Relaxed structures from a DFT study of F on C's site in SiC (P63mc); 4H polytype

They can include metastable forms, forms that only their symmetry keeps from distorting, and reference structures, such as a clean host or a free molecule. Many lattices were held, and may come from another functional. Learned potentials proposed many of the starting structures, and made any amorphous part.

A supercell with the defect (47 C, 1 F and 48 Si atoms, net moment 1 μB), relaxed in HSE06:
96
Lattice="9.2337 5.3311 0 -9.2337 5.3311 0 0 5.3311 10.0772" pbc="T T T"
Si 0.025 5.326 0.006
Si 6.154 5.339 0.003
Si -4.634 7.993 0.017
Si -1.528 7.99 0.019
Si 1.554 7.991 0.019
Si 0.003 10.663 0.009
C -1.547 2.67 1.876
C 1.535 2.662 1.894
C -6.161 5.333 1.888
C -3.098 5.344 1.873
C 0.022 5.336 1.879
C 3.08 5.329 1.889
C 6.156 5.32 1.877
C -4.626 7.999 1.901
C -1.545 7.999 1.907
C 1.538 7.994 1.904
C 4.6 8.004 1.866
C -0.004 10.666 1.901
Si 0.001 1.776 2.508
Si -4.622 4.444 2.511
Si 1.544 4.44 2.525
Si 4.617 4.445 2.525
Si -1.541 4.48 2.453
Si -6.16 7.106 2.529
Si -3.086 7.115 2.524
Si -0.001 7.105 2.53
Si 3.072 7.105 2.518
Si 6.124 7.096 2.456
Si -1.539 9.774 2.529
Si 1.538 9.772 2.526
C -1.546 4.49 4.317
C 6.111 7.092 4.319
C 1.542 4.437 4.418
C -6.162 7.11 4.42
C -3.088 7.12 4.411
C -0.006 7.092 4.426
C 3.063 7.105 4.407
C -4.608 9.785 4.423
C -1.537 9.774 4.421
C 1.533 9.774 4.419
C 4.613 9.773 4.404
C -0.027 12.453 4.428
Si 7.623 8.039 4.715
Si -3.085 5.349 5.011
Si -0.007 5.306 5.04
Si 3.08 5.334 5.044
Si -4.619 8.01 5.046
Si -1.541 7.992 5.045
Si 1.527 7.988 5.045
Si 4.596 7.992 5.01
Si -3.062 10.683 5.041
Si 3.073 10.663 5.039
Si -7.697 8.001 5.052
Si -0.006 10.661 5.052
F 7.223 8.27 6.3
C -0.04 5.21 6.936
C -4.597 8.04 6.93
C -1.53 7.989 6.929
C 1.511 7.957 6.929
C 4.561 7.973 6.891
C 0.044 10.636 6.933
C -6.148 10.658 6.928
C 3.087 10.656 6.915
C 6.149 10.719 6.891
C -2.996 10.757 6.937
C 1.585 13.305 6.931
Si -1.535 6.195 7.55
Si 1.572 11.535 7.549
Si 1.517 6.167 7.554
Si -6.141 8.894 7.555
Si -3.044 8.93 7.551
Si 0.005 8.867 7.555
Si 3.057 8.881 7.558
Si -4.598 11.56 7.55
Si 4.611 11.57 7.554
Si 5.744 9.12 7.691
Si -1.376 11.619 7.655
Si 0.024 14.043 7.658
C -1.538 6.214 9.448
C -6.159 8.891 9.449
C -3.075 8.896 9.445
C -4.619 11.559 9.446
C 1.55 11.553 9.446
C 4.619 11.561 9.449
C 1.533 6.213 9.452
C 0.004 8.885 9.451
C 3.068 8.881 9.454
C 6.152 8.883 9.472
C -1.525 11.538 9.515
C 0.017 14.214 9.519
Si -4.62 8.008 10.058
Si -1.537 7.998 10.056
Si 1.534 7.99 10.074
Si -6.158 10.663 10.071
Si -3.084 10.667 10.071
Si 3.086 10.66 10.071

A supercell with the defect (47 C, 1 F and 48 Si atoms, net moment 1 μB), relaxed in PBEsol:
96
Lattice="9.2337 5.3311 0 -9.2337 5.3311 0 0 5.3311 10.0772" pbc="T T T"
Si 4.597 2.664 0.01
Si 0.022 5.329 0.005
Si 9.233 5.335 0.009
Si -1.533 7.993 0.019
Si 1.551 7.991 0.018
C -1.549 2.672 1.881
C 1.535 2.665 1.894
C -6.162 5.334 1.888
C -3.1 5.346 1.874
C 0.02 5.337 1.88
C 3.079 5.33 1.888
C 6.156 5.319 1.873
C -4.626 8.001 1.896
C -1.548 8 1.907
C 1.536 7.996 1.904
C 4.598 8.004 1.866
C -0.005 10.667 1.902
Si 0.001 1.777 2.51
Si -4.623 4.444 2.512
Si 1.543 4.441 2.526
Si 4.616 4.446 2.525
Si -1.542 4.481 2.456
Si -6.159 7.107 2.528
Si -3.088 7.116 2.524
Si -0.003 7.107 2.53
Si 3.071 7.106 2.52
Si 6.123 7.095 2.458
Si -1.54 9.775 2.529
Si 1.538 9.774 2.528
C -1.545 4.49 4.327
C 6.111 7.09 4.327
C 1.545 4.436 4.418
C -6.158 7.108 4.419
C -3.086 7.119 4.412
C -0.004 7.091 4.426
C 3.065 7.104 4.409
C -4.606 9.783 4.423
C -1.534 9.772 4.421
C 1.536 9.772 4.42
C 4.615 9.771 4.405
C -0.021 12.45 4.434
Si 7.63 8.035 4.705
Si -0.003 5.308 5.043
Si 3.083 5.333 5.045
Si -3.088 5.352 5.015
Si -4.617 8.01 5.045
Si -1.539 7.99 5.045
Si 1.528 7.987 5.045
Si 4.594 7.992 5.013
Si -3.062 10.678 5.044
Si 3.076 10.662 5.042
Si -7.691 8.001 5.052
Si -0.003 10.657 5.054
F 7.186 8.291 6.342
C -0.038 5.21 6.936
C -4.594 8.041 6.93
C -1.53 7.987 6.929
C 1.511 7.953 6.929
C 4.565 7.984 6.901
C 0.043 10.634 6.932
C -6.146 10.659 6.928
C 3.091 10.652 6.922
C 6.14 10.711 6.902
C -2.996 10.754 6.938
C 1.588 13.305 6.928
Si -1.535 6.196 7.55
Si 1.516 6.164 7.554
Si -6.14 8.896 7.556
Si -3.043 8.932 7.551
Si 0.003 8.866 7.556
Si 3.048 8.878 7.556
Si 5.853 9.058 7.642
Si 1.57 11.536 7.551
Si -4.6 11.559 7.551
Si -1.382 11.612 7.65
Si 4.607 11.579 7.552
Si 0.029 14.051 7.653
C -1.541 6.217 9.447
C -6.162 8.892 9.449
C -3.078 8.897 9.446
C -4.622 11.56 9.445
C 1.546 11.555 9.446
C 4.615 11.561 9.445
C 1.531 6.215 9.451
C 0.001 8.887 9.451
C 3.066 8.884 9.45
C 6.147 8.886 9.456
C -1.53 11.542 9.511
C 0.012 14.216 9.515
Si -4.622 8.009 10.058
Si -1.539 8 10.058
Si 1.532 7.992 10.074
Si -6.16 10.664 10.071
Si -3.088 10.668 10.071
Si 3.082 10.662 10.072
Si 6.152 10.672 10.073

A supercell with the defect (47 C, 1 F and 48 Si atoms, net moment 1 μB), relaxed in RPBE:
96
Lattice="9.2337 5.3311 0 -9.2337 5.3311 0 0 5.3311 10.0772" pbc="T T T"
Si 4.598 2.663 0.013
Si 0.024 5.327 0.005
Si 6.154 5.34 -0.001
Si -1.529 7.991 0.019
Si 1.552 7.991 0.018
Si 0.001 10.665 0.009
C -1.547 2.671 1.878
C 1.535 2.664 1.893
C -6.162 5.334 1.888
C -3.1 5.345 1.873
C 0.022 5.337 1.879
C 3.08 5.329 1.888
C 6.156 5.319 1.875
C -4.626 8 1.899
C -1.546 7.999 1.908
C 1.536 7.995 1.904
C 4.599 8.004 1.865
C -0.004 10.666 1.901
Si 0.002 1.776 2.508
Si -4.623 4.444 2.512
Si 1.544 4.44 2.526
Si 4.617 4.445 2.526
Si -1.541 4.481 2.453
Si -6.159 7.106 2.529
Si -3.087 7.116 2.524
Si -0.002 7.106 2.531
Si 3.072 7.105 2.519
Si 6.123 7.095 2.456
Si -1.54 9.775 2.53
Si 1.538 9.773 2.527
C -1.545 4.492 4.321
C 6.109 7.09 4.322
C 1.543 4.437 4.418
C -6.16 7.109 4.419
C -3.088 7.121 4.411
C -0.005 7.091 4.427
C 3.063 7.104 4.407
C -4.607 9.785 4.424
C -1.536 9.773 4.422
C 1.534 9.773 4.419
C 4.614 9.772 4.405
C -0.022 12.45 4.43
Si 7.628 8.036 4.7
Si -0.005 5.307 5.043
Si 3.081 5.334 5.044
Si -3.086 5.352 5.012
Si -4.619 8.01 5.046
Si -1.541 7.991 5.046
Si 1.527 7.988 5.045
Si 4.594 7.992 5.01
Si -3.062 10.681 5.044
Si 3.074 10.663 5.04
Si -7.694 8.001 5.052
Si -0.004 10.659 5.053
F 7.217 8.271 6.33
C -0.039 5.206 6.938
C -4.595 8.041 6.931
C -1.53 7.988 6.93
C 1.511 7.955 6.93
C 4.562 7.976 6.894
C 0.042 10.636 6.932
C -6.147 10.659 6.928
C 3.089 10.654 6.918
C 6.147 10.716 6.895
C -2.992 10.758 6.939
C 1.584 13.306 6.929
Si -1.533 6.195 7.549
Si 1.57 11.536 7.549
Si -4.599 11.558 7.55
Si 1.515 6.164 7.553
Si -6.142 8.895 7.556
Si -3.043 8.934 7.551
Si 0.003 8.868 7.556
Si 3.053 8.88 7.557
Si 4.609 11.573 7.553
Si 5.793 9.092 7.67
Si -1.377 11.625 7.654
Si 0.019 14.04 7.657
C -1.539 6.216 9.447
C -6.161 8.891 9.448
C -3.077 8.897 9.445
C -4.621 11.56 9.445
C 1.548 11.554 9.445
C 4.618 11.561 9.447
C 1.532 6.214 9.451
C 0.002 8.886 9.451
C 3.067 8.883 9.452
C 6.151 8.883 9.466
C -1.528 11.539 9.514
C 0.014 14.216 9.519
Si -4.621 8.009 10.057
Si -1.538 7.999 10.056
Si 1.534 7.991 10.074
Si -6.159 10.664 10.071
Si -3.087 10.667 10.071
Si 3.084 10.661 10.071

A supercell with the defect (47 C, 1 F and 48 Si atoms, net moment 1 μB), relaxed in r2SCAN:
96
Lattice="9.2337 5.3311 0 -9.2337 5.3311 0 0 5.3311 10.0772" pbc="T T T"
Si -9.228 5.332 0.008
Si 0.026 5.325 0.006
Si 6.158 5.339 0.003
Si -4.634 7.992 0.015
Si -1.526 7.989 0.014
Si 1.557 7.99 0.018
C -1.545 2.67 1.874
C 1.535 2.66 1.895
C -6.161 5.331 1.888
C -3.097 5.343 1.873
C 0.022 5.334 1.879
C 3.081 5.327 1.889
C 6.157 5.319 1.876
C -4.626 7.998 1.899
C -1.545 7.997 1.903
C 1.539 7.992 1.902
C 4.601 8.002 1.867
C -0.003 10.665 1.901
Si 0 1.775 2.51
Si -4.622 4.442 2.512
Si 1.545 4.437 2.525
Si 4.618 4.443 2.525
Si -1.54 4.477 2.454
Si -6.161 7.104 2.528
Si -3.087 7.114 2.522
Si -0.001 7.103 2.527
Si 3.073 7.102 2.519
Si 6.127 7.096 2.457
Si -1.538 9.771 2.527
Si 1.538 9.769 2.526
C -1.546 4.489 4.319
C 6.112 7.093 4.321
C 1.541 4.438 4.417
C -6.164 7.111 4.419
C -3.09 7.12 4.409
C -0.007 7.093 4.424
C 3.063 7.105 4.406
C -4.608 9.785 4.423
C -1.537 9.773 4.42
C 1.531 9.773 4.418
C 4.612 9.773 4.405
C -0.03 12.455 4.433
Si 7.621 8.04 4.727
Si -0.008 5.308 5.04
Si 3.081 5.334 5.043
Si -3.086 5.35 5.009
Si -4.621 8.011 5.046
Si -1.542 7.991 5.044
Si 1.526 7.988 5.045
Si 4.596 7.992 5.009
Si -3.062 10.683 5.041
Si 3.07 10.664 5.038
Si -7.699 8.003 5.053
Si -0.008 10.66 5.052
F 7.202 8.281 6.313
C -0.038 5.217 6.935
C -4.598 8.037 6.931
C -1.529 7.992 6.928
C 1.513 7.96 6.929
C 4.559 7.97 6.888
C 0.043 10.636 6.933
C -6.147 10.658 6.928
C 3.082 10.659 6.912
C 6.152 10.723 6.888
C -2.999 10.754 6.936
C 1.585 13.307 6.931
Si 1.571 11.537 7.549
Si -4.598 11.561 7.55
Si -1.534 6.198 7.55
Si 1.52 6.17 7.555
Si -6.139 8.895 7.556
Si -3.046 8.928 7.551
Si 0.006 8.868 7.556
Si 3.061 8.885 7.56
Si 4.61 11.564 7.556
Si 5.73 9.129 7.689
Si -1.38 11.613 7.652
Si 0.027 14.052 7.655
C -1.536 6.215 9.448
C -6.156 8.89 9.449
C -3.074 8.895 9.445
C -4.617 11.558 9.446
C 1.552 11.553 9.447
C 1.536 6.213 9.452
C 0.006 8.884 9.451
C 3.068 8.88 9.456
C 6.154 8.882 9.466
C -1.524 11.536 9.512
C 4.621 11.561 9.451
C 0.021 14.214 9.518
Si -4.618 8.007 10.059
Si -1.534 7.999 10.056
Si 1.535 7.988 10.075
Si -6.156 10.662 10.071
Si -3.083 10.665 10.071
Si 3.087 10.659 10.073
